Relaxed structures from a DFT study of SiH4 adsorbed on β-Si3N4(0001) with 6.0 OH and 6.0 NH per nm²

They can include metastable forms and reference structures, such as a clean host or a free molecule. Learned potentials proposed many of the starting structures, and made any amorphous part.

A slab (H40N60O9Si46), relaxed in r2SCAN+rVV10 with the first 60 atoms held:
155
Lattice="13.1581 0 0 -6.5791 11.3953 0 0 0 25" pbc="T T F"
H 10.907 0.976 5
H 6.859 1.361 5
H 1.971 1.461 5
H 4.328 4.775 5
H 0.28 5.159 5
H 8.55 5.26 5
H -2.251 8.573 5
H 6.859 8.957 5
H 1.971 9.058 5
H 4.546 1.866 5.36
H -0.657 2.727 5.36
H 9.268 3.005 5.359
H -2.033 5.664 5.36
H 5.922 6.525 5.36
H 2.689 6.803 5.359
H 4.546 9.463 5.36
H -0.657 10.323 5.36
H -3.89 10.602 5.359
N 8.772 0 6.197
Si 10.487 0.212 6.197
Si 7.731 1.379 6.197
Si 1.52 2.207 6.197
N -0.203 2.392 6.197
N 4.609 2.426 6.197
N 8.752 2.779 6.197
N 2.193 3.798 6.197
Si 3.908 4.011 6.197
Si 1.152 5.177 6.197
Si 8.099 6.006 6.197
N -1.97 6.225 6.197
N 6.376 6.191 6.197
N 2.173 6.577 6.197
N -4.386 7.597 6.197
Si -2.672 7.809 6.197
Si 7.731 8.975 6.197
Si 1.52 9.804 6.197
N -0.203 9.989 6.197
N 4.609 10.023 6.197
N -4.406 10.375 6.197
N 4.386 0 7.649
N 10.985 1.02 7.649
N 1.97 1.372 7.649
N 6.782 1.406 7.649
Si 5.059 1.591 7.649
Si -1.152 2.42 7.649
Si 9.251 3.586 7.649
N -2.193 3.799 7.649
N 4.406 4.818 7.649
N 0.203 5.205 7.649
N 8.549 5.171 7.649
Si -1.52 5.389 7.649
Si 5.427 6.218 7.649
Si 2.672 7.384 7.649
N 4.386 7.597 7.649
N -2.173 8.617 7.649
N 1.97 8.969 7.649
N 6.782 9.003 7.649
Si 5.059 9.188 7.649
Si -1.152 10.017 7.649
Si -3.908 11.183 7.649
N 8.772 0 9.119
Si 10.492 0.198 9.098
Si 7.74 1.39 9.098
Si 1.505 2.209 9.099
N -0.221 2.397 9.099
N 4.614 2.408 9.1
N 8.765 2.791 9.098
N 2.193 3.798 9.12
Si 3.914 3.996 9.099
Si 1.161 5.189 9.098
Si 8.083 6.008 9.098
N -1.965 6.208 9.099
N 6.357 6.196 9.1
N 2.187 6.59 9.1
N -4.386 7.598 9.119
Si -2.666 7.796 9.099
Si 7.74 8.988 9.098
Si 1.504 9.806 9.098
N -0.222 9.993 9.101
N 4.613 10.005 9.1
N -4.393 10.389 9.101
N 10.996 0.994 10.548
N 0.221 5.228 10.549
N 8.521 5.174 10.548
N 1.941 1.377 10.552
N 6.801 1.429 10.552
Si 5.079 1.587 10.564
Si -1.166 2.405 10.56
Si 9.245 3.606 10.56
N 4.415 4.793 10.55
Si -1.5 5.385 10.561
Si 5.414 6.203 10.565
Si 2.665 7.404 10.565
N -2.163 8.59 10.552
N 1.942 8.974 10.551
N 6.8 9.025 10.55
Si 5.079 9.184 10.565
Si -1.165 10.001 10.565
Si -3.914 11.202 10.565
N 4.386 0 10.661
N -2.193 3.799 10.655
N 4.386 7.597 10.664
Si 10.471 0.223 12.017
Si 7.737 1.364 12.016
Si 1.53 2.22 12.016
N -0.171 2.425 11.965
N 4.568 2.445 11.968
N 8.765 2.735 11.965
Si 3.889 4.02 12.018
Si 1.151 5.159 12.017
Si 8.115 6.014 12.016
N -2.014 6.236 11.966
N 6.412 6.216 11.97
N 2.177 6.533 11.97
Si -2.688 7.812 12.017
Si 7.733 8.955 12.017
Si 1.536 9.816 12.018
N -0.167 10.017 11.97
N 4.569 10.042 11.97
N -4.401 10.331 11.97
N 8.773 0.001 12.143
N 2.191 3.799 12.145
N -4.386 7.595 12.142
H 4.128 1.82 12.643
H 9.533 2.647 12.63
H -0.479 3.134 12.63
H -2.475 5.615 12.631
H 2.945 6.444 12.636
H 6.106 6.926 12.635
H 4.107 9.422 12.635
H -3.637 10.255 12.642
H -0.486 10.716 12.642
H 1.848 0.438 13.243
O 10.926 1.091 13.321
O 6.772 1.347 13.331
O 2.028 1.389 13.329
H 11.844 1.399 13.255
H 6.043 1.983 13.256
H 8.45 4.237 13.253
O 4.343 4.888 13.322
O 0.17 5.119 13.321
H 5.261 5.195 13.257
O 8.641 5.186 13.32
H -0.556 5.759 13.252
H 1.866 8.041 13.259
O -2.228 8.658 13.332
O 6.753 8.912 13.322
H -1.316 8.982 13.263
O 2.062 8.989 13.323
H 6.03 9.556 13.258
H -2.195 11.341 13.905
Si 4.353 0.327 15.339
H 4.491 1.799 15.43
H -3.517 11.283 15.912
H -1.098 11.051 16.023

A slab (H40N60O9Si46), relaxed in r2SCAN+rVV10 with the first 60 atoms held:
155
Lattice="13.1581 0 0 -6.5791 11.3953 0 0 0 25" pbc="T T F"
H 10.907 0.976 5
H 6.859 1.361 5
H 1.971 1.461 5
H 4.328 4.775 5
H 0.28 5.159 5
H 8.55 5.26 5
H -2.251 8.573 5
H 6.859 8.957 5
H 1.971 9.058 5
H 4.546 1.866 5.36
H -0.657 2.727 5.36
H 9.268 3.005 5.359
H -2.033 5.664 5.36
H 5.922 6.525 5.36
H 2.689 6.803 5.359
H 4.546 9.463 5.36
H -0.657 10.323 5.36
H -3.89 10.602 5.359
N 8.772 0 6.197
Si 10.487 0.212 6.197
Si 7.731 1.379 6.197
Si 1.52 2.207 6.197
N -0.203 2.392 6.197
N 4.609 2.426 6.197
N 8.752 2.779 6.197
N 2.193 3.798 6.197
Si 3.908 4.011 6.197
Si 1.152 5.177 6.197
Si 8.099 6.006 6.197
N -1.97 6.225 6.197
N 6.376 6.191 6.197
N 2.173 6.577 6.197
N -4.386 7.597 6.197
Si -2.672 7.809 6.197
Si 7.731 8.975 6.197
Si 1.52 9.804 6.197
N -0.203 9.989 6.197
N 4.609 10.023 6.197
N -4.406 10.375 6.197
N 4.386 0 7.649
N 10.985 1.02 7.649
N 1.97 1.372 7.649
N 6.782 1.406 7.649
Si 5.059 1.591 7.649
Si -1.152 2.42 7.649
Si 9.251 3.586 7.649
N -2.193 3.799 7.649
N 4.406 4.818 7.649
N 0.203 5.205 7.649
N 8.549 5.171 7.649
Si -1.52 5.389 7.649
Si 5.427 6.218 7.649
Si 2.672 7.384 7.649
N 4.386 7.597 7.649
N -2.173 8.617 7.649
N 1.97 8.969 7.649
N 6.782 9.003 7.649
Si 5.059 9.188 7.649
Si -1.152 10.017 7.649
Si -3.908 11.183 7.649
N 8.772 0 9.12
Si 10.492 0.198 9.098
Si 7.739 1.39 9.099
Si 1.505 2.209 9.099
N -0.22 2.397 9.098
N 4.614 2.409 9.101
N 8.765 2.791 9.098
N 2.193 3.798 9.119
Si 3.914 3.997 9.099
Si 1.161 5.189 9.098
Si 8.083 6.008 9.098
N -1.966 6.208 9.098
N 6.357 6.196 9.1
N 2.187 6.59 9.1
N -4.386 7.597 9.119
Si -2.666 7.796 9.099
Si 7.74 8.988 9.099
Si 1.504 9.806 9.098
N -0.221 9.993 9.101
N 4.614 10.005 9.1
N -4.394 10.389 9.101
N 10.996 0.994 10.548
N 0.221 5.228 10.548
N 8.52 5.174 10.548
N 1.941 1.377 10.552
N 6.801 1.429 10.552
Si 5.079 1.587 10.565
Si -1.167 2.405 10.56
Si 9.245 3.606 10.56
N 4.415 4.793 10.55
Si -1.5 5.384 10.56
Si 5.414 6.203 10.565
Si 2.665 7.404 10.565
N -2.163 8.59 10.552
N 1.943 8.974 10.55
N 6.8 9.024 10.55
Si 5.079 9.184 10.565
Si -1.165 10.001 10.565
Si -3.914 11.202 10.565
N 4.386 0 10.66
N -2.193 3.798 10.654
N 4.386 7.597 10.664
Si 10.471 0.223 12.017
Si 7.737 1.364 12.017
Si 1.529 2.22 12.017
N -0.172 2.426 11.965
N 4.568 2.445 11.97
N 8.766 2.735 11.965
Si 3.889 4.019 12.018
Si 1.151 5.159 12.017
Si 8.115 6.014 12.017
N -2.015 6.235 11.965
N 6.412 6.216 11.97
N 2.177 6.533 11.97
Si -2.688 7.811 12.017
Si 7.733 8.955 12.018
Si 1.536 9.816 12.018
N -0.167 10.015 11.97
N 4.569 10.042 11.97
N -4.402 10.331 11.97
N 8.773 0.001 12.144
N 2.191 3.799 12.144
N -4.386 7.595 12.144
H 4.127 1.819 12.644
H 9.534 2.647 12.629
H -0.48 3.135 12.63
H -2.475 5.614 12.63
H 2.945 6.443 12.635
H 6.106 6.926 12.635
H 4.107 9.422 12.635
H -3.639 10.262 12.643
H -0.488 10.71 12.644
H 1.844 0.443 13.255
O 10.926 1.092 13.32
O 6.773 1.348 13.332
O 2.025 1.393 13.332
H 11.844 1.399 13.253
H 6.041 1.981 13.255
H 8.448 4.237 13.253
O 4.342 4.888 13.322
O 0.17 5.118 13.32
H 5.261 5.193 13.258
O 8.64 5.185 13.32
H -0.555 5.759 13.253
H 1.866 8.041 13.258
O -2.219 8.653 13.332
O 6.754 8.914 13.322
H -1.305 8.971 13.255
O 2.062 8.989 13.322
H 6.03 9.557 13.258
H 4.384 0.001 13.765
Si -2.184 11.389 15.249
H 4.56 1.389 15.716
H -1.052 10.547 15.697
H -3.472 10.829 15.717

A slab (H40N60O9Si46), relaxed in r2SCAN+rVV10 with the first 60 atoms held:
155
Lattice="13.1581 0 0 -6.5791 11.3953 0 0 0 25" pbc="T T F"
H 10.907 0.976 5
H 6.859 1.361 5
H 1.971 1.461 5
H 4.328 4.775 5
H 0.28 5.159 5
H 8.55 5.26 5
H -2.251 8.573 5
H 6.859 8.957 5
H 1.971 9.058 5
H 4.546 1.866 5.36
H -0.657 2.727 5.36
H 9.268 3.005 5.359
H -2.033 5.664 5.36
H 5.922 6.525 5.36
H 2.689 6.803 5.359
H 4.546 9.463 5.36
H -0.657 10.323 5.36
H -3.89 10.602 5.359
N 8.772 0 6.197
Si 10.487 0.212 6.197
Si 7.731 1.379 6.197
Si 1.52 2.207 6.197
N -0.203 2.392 6.197
N 4.609 2.426 6.197
N 8.752 2.779 6.197
N 2.193 3.798 6.197
Si 3.908 4.011 6.197
Si 1.152 5.177 6.197
Si 8.099 6.006 6.197
N -1.97 6.225 6.197
N 6.376 6.191 6.197
N 2.173 6.577 6.197
N -4.386 7.597 6.197
Si -2.672 7.809 6.197
Si 7.731 8.975 6.197
Si 1.52 9.804 6.197
N -0.203 9.989 6.197
N 4.609 10.023 6.197
N -4.406 10.375 6.197
N 4.386 0 7.649
N 10.985 1.02 7.649
N 1.97 1.372 7.649
N 6.782 1.406 7.649
Si 5.059 1.591 7.649
Si -1.152 2.42 7.649
Si 9.251 3.586 7.649
N -2.193 3.799 7.649
N 4.406 4.818 7.649
N 0.203 5.205 7.649
N 8.549 5.171 7.649
Si -1.52 5.389 7.649
Si 5.427 6.218 7.649
Si 2.672 7.384 7.649
N 4.386 7.597 7.649
N -2.173 8.617 7.649
N 1.97 8.969 7.649
N 6.782 9.003 7.649
Si 5.059 9.188 7.649
Si -1.152 10.017 7.649
Si -3.908 11.183 7.649
N 8.772 0 9.12
Si 10.492 0.198 9.098
Si 7.739 1.39 9.099
Si 1.505 2.209 9.099
N -0.22 2.397 9.099
N 4.614 2.409 9.101
N 8.765 2.791 9.098
N 2.193 3.798 9.119
Si 3.914 3.997 9.099
Si 1.161 5.189 9.098
Si 8.083 6.008 9.098
N -1.966 6.208 9.098
N 6.357 6.196 9.1
N 2.187 6.59 9.1
N -4.386 7.598 9.119
Si -2.666 7.796 9.099
Si 7.74 8.988 9.099
Si 1.504 9.806 9.098
N -0.221 9.993 9.101
N 4.614 10.005 9.1
N -4.394 10.389 9.101
N 10.996 0.994 10.548
N 0.221 5.228 10.548
N 8.52 5.174 10.548
N 1.941 1.377 10.552
N 6.801 1.429 10.552
Si 5.079 1.587 10.565
Si -1.167 2.405 10.56
Si 9.245 3.606 10.56
N 4.415 4.793 10.55
Si -1.5 5.384 10.56
Si 5.414 6.203 10.565
Si 2.665 7.404 10.565
N -2.163 8.59 10.552
N 1.943 8.974 10.55
N 6.8 9.024 10.55
Si 5.079 9.184 10.565
Si -1.166 10.001 10.565
Si -3.914 11.202 10.565
N 4.386 0 10.66
N -2.193 3.799 10.654
N 4.386 7.597 10.664
Si 10.471 0.223 12.017
Si 7.737 1.364 12.017
Si 1.529 2.221 12.017
N -0.172 2.426 11.965
N 4.568 2.445 11.97
N 8.766 2.735 11.965
Si 3.889 4.019 12.018
Si 1.151 5.159 12.017
Si 8.115 6.014 12.017
N -2.015 6.235 11.965
N 6.412 6.216 11.97
N 2.177 6.533 11.97
Si -2.688 7.811 12.017
Si 7.733 8.955 12.018
Si 1.536 9.816 12.017
N -0.167 10.015 11.969
N 4.569 10.042 11.97
N -4.402 10.331 11.97
N 8.773 0.001 12.144
N 2.191 3.799 12.144
N -4.386 7.595 12.144
H 4.126 1.819 12.643
H 9.534 2.647 12.629
H -0.48 3.135 12.63
H -2.475 5.614 12.63
H 2.945 6.443 12.635
H 6.106 6.926 12.635
H 4.107 9.422 12.635
H -3.64 10.263 12.644
H -0.489 10.71 12.643
H 1.843 0.444 13.257
O 10.926 1.091 13.32
O 6.773 1.349 13.332
O 2.025 1.394 13.333
H 11.844 1.399 13.254
H 6.04 1.981 13.254
H 8.448 4.236 13.253
O 4.343 4.888 13.322
O 0.17 5.119 13.32
H 5.262 5.193 13.258
O 8.64 5.185 13.32
H -0.555 5.76 13.253
H 1.866 8.041 13.258
O -2.219 8.654 13.332
O 6.753 8.914 13.322
H -1.305 8.972 13.254
O 2.061 8.989 13.322
H 6.03 9.557 13.258
H 4.385 0.001 13.764
Si -2.191 11.392 15.247
H 4.552 1.393 15.712
H -1.062 10.551 15.704
H -3.482 10.833 15.709
